Relaxed surfaces of Nb2MoGe2 (P4/mbm)

Miller indices refer to the conventional cell with roughly a = 6.8 Å, c = 3.5 Å. A slab's termination, or an adsorbate's site, needn't be the most stable one. Unless it was free, the lattice is the bulk crystal's, which may come from another functional.

A (211) slab (40 Ge, 20 Mo and 40 Nb atoms), relaxed in r2SCAN:
100
Lattice="9.8426 0 0 -4.5797 14.2971 0 0 0 26.3073" pbc="T T F"
Mo 1.635 0.601 7.855
Ge 4.458 3.216 8.025
Ge -1.641 6.932 8.12
Ge -2.743 10.371 8.076
Ge 1.04 14.129 8.085
Ge -0.571 1.966 8.205
Ge -3.863 12.58 8.372
Nb 3.641 13.708 8.442
Ge 3.377 5.428 8.54
Nb 0.967 6.421 8.472
Ge 2.132 9.031 8.451
Nb 6.048 5.5 8.729
Nb 4.318 10.539 8.742
Nb -1.219 12.903 8.71
Nb 1.76 3.187 8.76
Mo 1.863 11.685 8.789
Mo -0.787 4.493 8.862
Nb 6.632 2.143 9.096
Nb -0.588 9.234 9.123
Mo 4.008 1.242 9.756
Mo 6.688 8.395 9.777
Nb 1.089 0.32 10.314
Nb 3.724 7.436 10.282
Ge -0.056 11.363 10.506
Ge 8.298 0.726 10.637
Ge 7.178 4.17 10.627
Ge 1.092 7.84 10.622
Mo 4.327 12.395 10.73
Nb 4.452 4.083 10.816
Mo 1.721 5.262 10.809
Nb -1.195 6.453 10.833
Nb -2.808 11.294 10.817
Nb 1.442 13.641 10.82
Ge 2.295 2.672 11.145
Ge 4.908 9.8 11.065
Nb -0.401 3.052 11.221
Ge 5.93 6.34 11.198
Nb 2.193 10.185 11.191
Ge -1.271 13.497 11.235
Mo -0.679 9.266 11.913
Mo 6.556 2.095 12.009
Nb 3.767 1.193 12.816
Ge -0.025 5.03 12.849
Nb 6.408 8.348 12.759
Ge 2.627 12.196 12.797
Ge 3.674 8.602 12.906
Ge 1.035 1.448 12.964
Nb 1.453 7.272 13.108
Nb -0.03 12.006 13.149
Nb 8.608 0.2 13.158
Nb 7.124 4.934 13.2
Mo 4.289 6.103 13.154
Mo -2.922 13.252 13.154
Ge -2.3 10.758 13.343
Ge 4.904 3.604 13.401
Ge 5.95 0.01 13.51
Nb 2.17 3.858 13.548
Ge -1.24 7.177 13.458
Nb 4.811 11.013 13.491
Mo 2.022 10.111 14.298
Mo -0.586 2.94 14.394
Nb 6.385 2.021 15.117
Ge 2.648 5.866 15.109
Nb -0.864 9.154 15.087
Ge 5.269 13.006 15.072
Ge 3.67 2.406 15.243
Ge 6.283 9.534 15.163
Nb 1.543 0.912 15.49
Nb -0.07 5.753 15.475
Mo 6.857 6.945 15.498
Nb 4.126 8.123 15.492
Nb 2.556 12.862 15.488
Mo -0.329 14.108 15.578
Ge 7.486 4.366 15.685
Ge 1.4 8.036 15.68
Ge 0.279 11.48 15.67
Ge 8.634 0.843 15.801
Nb 4.854 4.77 16.025
Nb -2.353 11.886 15.993
Mo 1.89 3.811 16.531
Mo 4.57 10.964 16.552
Nb -0.677 2.972 17.184
Nb 1.946 10.063 17.211
Mo -0.478 7.714 17.445
Mo 6.714 0.522 17.518
Nb 6.818 9.019 17.547
Nb 4.26 1.667 17.565
Nb 2.529 6.706 17.578
Nb 5.217 13.6 17.598
Nb 7.611 5.785 17.835
Ge 5.201 6.778 17.767
Ge 6.446 3.175 17.856
Nb 0.357 12.795 17.865
Ge -1.982 13.923 17.936
Ge -0.694 10.24 18.102
Ge 1.478 1.835 18.231
Ge 0.376 5.274 18.187
Ge 2.958 12.375 18.222
Ge 4.12 8.991 18.282
Mo -2.9 11.605 18.453

A (211) slab (20 Ge, 10 Mo and 20 Nb atoms), relaxed in r2SCAN with the first 17 atoms held:
50
Lattice="7.6175 0 0 -3.4001 9.2367 0 0 0 25.5385" pbc="T T F"
Mo 3.367 5.446 11.232
Nb 5.203 3.092 12.001
Ge -0.491 7.49 12.073
Ge 5.868 0.462 12.168
Mo 0.409 1.917 12.385
Nb 0.544 4.996 12.384
Nb 4.491 8.074 12.386
Ge 2.566 3.371 12.602
Ge 5.525 5.58 12.697
Nb 3.232 0.741 12.769
Mo 1.667 7.624 13.538
Nb 3.503 5.27 14.306
Ge 1.209 0.432 14.378
Ge 4.168 2.64 14.474
Nb 6.191 1.016 14.691
Mo -1.291 4.095 14.69
Nb -1.156 7.174 14.689
Ge 3.017 3.051 7.337
Ge -1.758 5.285 7.333
Nb -2.188 7.88 7.693
Ge 2.618 8.129 7.701
Ge 1.273 1.27 7.76
Nb 3.84 0.412 7.992
Nb 0.326 3.752 7.958
Mo 0.241 6.949 8.038
Nb 3.348 5.489 8.362
Mo 5.041 3.371 9.005
Nb 6.929 0.92 9.538
Ge 1.209 5.293 9.817
Ge 4.101 7.555 9.879
Mo -1.29 9.031 10.024
Nb 2.209 2.744 10.06
Nb -1.443 5.865 10.059
Ge 4.324 1.228 10.317
Ge -0.393 3.372 10.428
Nb 1.513 7.792 10.443
Ge 0.939 5.527 14.889
Ge 3.816 7.773 15.011
Nb 1.472 2.921 15.214
Mo 3.358 0.515 15.828
Nb 1.658 7.575 16.428
Mo 4.772 6.102 16.703
Nb 0.591 0.144 16.853
Nb 4.344 3.249 16.862
Ge -0.643 2.545 17.036
Nb -0.362 5.11 17.044
Ge 2.435 5.059 17.345
Ge -0.849 7.712 17.433
Ge 5.358 0.709 17.545
Mo 1.843 2.546 17.679

A (221) slab (24 Ge, 12 Mo and 24 Nb atoms), relaxed in r2SCAN:
60
Lattice="9.4948 0 0 4.7474 8.622 0 0 0 26.6689" pbc="T T F"
Ge 11.883 4.993 7.331
Nb 4.096 6.976 7.835
Ge 1.21 0.161 8.133
Ge 3.76 0.02 8.159
Nb 2.498 2.532 8.287
Mo 4.718 4.733 8.72
Mo 9.551 4.746 8.699
Ge 7.131 3.709 8.762
Nb 7.24 6.368 8.897
Ge 11.758 8.181 9.194
Nb 5.391 1.613 9.525
Nb 8.762 1.576 9.482
Nb 11.754 5.637 10.028
Mo 4.749 7.515 10.35
Ge 10.602 3.165 10.4
Mo 9.482 7.537 10.405
Ge 3.61 3.241 10.493
Nb 2.395 0.761 10.618
Ge 7.109 2.55 11.323
Nb 8.717 4.68 11.302
Ge 7.11 6.893 11.343
Nb 5.535 4.725 11.369
Nb 11.864 8.573 11.919
Mo 9.461 1.723 12.166
Mo 4.756 1.878 12.328
Ge 3.612 6.215 12.366
Ge 10.574 6.196 12.404
Nb 2.34 3.86 12.768
Ge 2.326 1.3 13.189
Nb 8.716 7.761 13.283
Nb 5.526 7.649 13.386
Ge 7.169 5.488 13.48
Nb 7.155 2.928 13.901
Ge 5.882 0.574 14.303
Ge 8.415 0.592 14.265
Mo 4.738 4.91 14.341
Mo 9.529 5.065 14.503
Nb 11.873 6.837 14.75
Nb 3.96 2.063 15.3
Ge 2.386 4.238 15.346
Ge 7.133 8.517 15.325
Nb 10.273 2.108 15.367
Nb 7.099 6.027 16.051
Ge 5.884 3.547 16.176
Ge 8.387 3.623 16.269
Mo 4.76 7.873 16.264
Mo 9.494 7.895 16.319
Nb 7.236 1.151 16.641
Nb 4.104 5.175 17.144
Nb 10.227 5.212 17.187
Ge 11.979 7.229 17.475
Nb 2.255 0.42 17.772
Mo 4.777 2.055 17.949
Ge 2.364 3.079 17.907
Mo 9.438 2.042 17.97
Nb 6.997 4.256 18.382
Ge 8.285 6.627 18.536
Ge 5.735 6.768 18.51
Nb 10.147 8.434 18.834
Ge 7.106 1.795 19.338

A (201) slab (20 Ge, 10 Mo and 20 Nb atoms), relaxed in r2SCAN:
50
Lattice="6.7139 0 0 0 9.8426 0 0 0 25.9278" pbc="T T F"
Ge 4.321 4.505 7.198
Ge 5.75 9.426 7.198
Nb 4.393 1.724 7.937
Nb 5.678 6.645 7.937
Ge 2.38 3.356 8.313
Ge 0.977 8.277 8.313
Mo 6.677 4.24 8.358
Mo 3.394 9.161 8.358
Nb 1.264 1.031 8.59
Nb 2.093 5.953 8.59
Ge 5.905 2.259 9.856
Ge 4.166 7.18 9.856
Nb 4.422 4.42 10.123
Nb 5.649 9.341 10.123
Mo 3.379 1.732 10.467
Mo 6.692 6.654 10.467
Nb 1.192 3.706 10.89
Nb 2.165 8.627 10.89
Ge 0.917 1.031 11.203
Ge 2.44 5.952 11.203
Ge 5.824 4.9 12.281
Ge 4.247 9.821 12.281
Nb 5.584 2.196 12.549
Nb 4.486 7.117 12.549
Mo 3.357 4.289 12.964
Mo 0 9.21 12.964
Nb 2.228 1.46 13.378
Nb 1.129 6.382 13.378
Ge 0.89 3.678 13.647
Ge 2.467 8.599 13.647
Ge 4.274 2.626 14.725
Ge 5.797 7.547 14.725
Nb 5.521 4.872 15.038
Nb 4.549 9.793 15.038
Mo 0.022 1.924 15.461
Mo 3.335 6.845 15.461
Nb 2.292 4.158 15.805
Nb 1.065 9.079 15.805
Ge 2.548 1.398 16.072
Ge 0.809 6.319 16.072
Nb 4.621 2.625 17.337
Nb 5.45 7.546 17.337
Ge 5.737 0.301 17.615
Mo 0.037 4.338 17.57
Ge 4.334 5.222 17.615
Mo 3.32 9.259 17.57
Nb 1.036 1.933 17.991
Nb 2.321 6.854 17.991
Ge 2.393 4.073 18.73
Ge 0.964 8.994 18.73

A (111) slab (16 Ge, 8 Mo and 16 Nb atoms), relaxed in r2SCAN:
40
Lattice="7.6175 0 0 1.7001 7.4254 0 0 0 26.2514" pbc="T T F"
Ge 4.334 1.952 7.393
Ge 2.856 5.377 7.949
Nb 4.864 7.133 8.07
Ge 7.247 2.753 8.931
Mo 4.91 3.969 8.947
Nb 2.408 2.872 8.983
Nb 8.059 5.454 9.028
Mo 0.398 0.226 9.133
Nb 5.296 1.106 9.754
Ge 5.856 6.057 10.23
Ge 2.623 0.672 10.364
Nb 3.225 5.628 10.705
Ge 1.141 3.935 11.019
Mo 3.381 2.728 11.644
Nb 6.163 3.889 11.639
Nb 0.511 1.417 11.671
Mo 8.018 6.381 11.66
Ge 5.527 1.37 12.339
Nb 5.234 7.166 12.692
Ge 4.175 4.735 13.119
Ge 2.559 6.703 13.132
Nb 1.501 4.272 13.56
Ge 7.125 2.643 13.912
Nb 6.489 0.123 14.612
Mo 1.654 1.284 14.607
Nb 4.523 2.595 14.58
Mo 6.334 5.056 14.592
Ge 3.894 0.077 15.232
Nb 3.51 5.81 15.546
Ge 2.412 3.34 15.887
Ge 8.496 5.381 16.022
Nb 7.356 2.906 16.498
Mo 4.637 3.787 17.119
Nb 6.293 5.984 17.224
Mo 0.124 0.043 17.304
Nb 2.627 1.14 17.268
Ge 5.406 1.259 17.32
Nb 1.871 4.304 18.181
Ge 3.879 6.061 18.303
Ge 0.701 2.06 18.858
